Relaxed crystal structures

ErSCl (Pmmn), relaxed in r2SCAN+rVV10:
{"group": "Pmmn", "origin": 2, "cell": {"a": 3.924, "b": 5.294, "c": 7.425}, "sites": [["Er", "2a", 0.25, 0.25, 0.1529], ["S", "2b", 0.25, 0.75, 0.099], ["Cl", "2b", 0.25, 0.75, 0.6122]]}

PbBrCl (P4/nmm), relaxed in r2SCAN+rVV10:
{"group": "P4/nmm", "origin": 2, "cell": {"a": 5.056, "c": 7.125}, "sites": [["Pb", "2c", 0.25, 0.25, 0.2622], ["Br", "2a", 0.75, 0.25, 0], ["Cl", "2b", 0.75, 0.25, 0.5]]}

SrBrCl (P4/nmm), no spin, relaxed in r2SCAN+rVV10:
{"group": "P4/nmm", "origin": 2, "cell": {"a": 5.064, "c": 7.143}, "sites": [["Sr", "2c", 0.25, 0.25, 0.264], ["Br", "2a", 0.75, 0.25, 0], ["Cl", "2b", 0.75, 0.25, 0.5]]}

SmSCl (Pmmn), relaxed in r2SCAN+rVV10:
{"group": "Pmmn", "origin": 2, "cell": {"a": 4.149, "b": 5.397, "c": 7.371}, "sites": [["Sm", "2a", 0.25, 0.25, 0.1687], ["S", "2b", 0.25, 0.75, 0.0875], ["Cl", "2b", 0.25, 0.75, 0.5895]]}

TiO2 (Pmmn), relaxed in r2SCAN+rVV10:
{"group": "Pmmn", "origin": 2, "cell": {"a": 3.024, "b": 3.705, "c": 5.871}, "sites": [["Ti", "2a", 0.25, 0.25, 0.1889], ["O", "2b", 0.25, 0.75, 0.0839], ["O", "2b", 0.25, 0.75, 0.6394]]}

CaCl2 (P4/nmm), no spin, relaxed in r2SCAN+rVV10:
{"group": "P4/nmm", "origin": 2, "cell": {"a": 4.511, "c": 6.983}, "sites": [["Ca", "2c", 0.25, 0.25, 0.2366], ["Cl", "2a", 0.75, 0.25, 0], ["Cl", "2c", 0.25, 0.25, 0.6224]]}

SrI2 (Fm-3m), relaxed in r2SCAN+rVV10:
{"group": "Fm-3m", "cell": {"a": 7.973}, "sites": [["Sr", "4a", 0, 0, 0], ["I", "8c", 0.25, 0.25, 0.25]]}

CaBr2 (Pmmn), no spin, relaxed in r2SCAN+rVV10:
{"group": "Pmmn", "origin": 2, "cell": {"a": 4.335, "b": 5.708, "c": 7.756}, "sites": [["Ca", "2a", 0.25, 0.25, 0.1897], ["Br", "2b", 0.25, 0.75, 0.0868], ["Br", "2b", 0.25, 0.75, 0.5892]]}
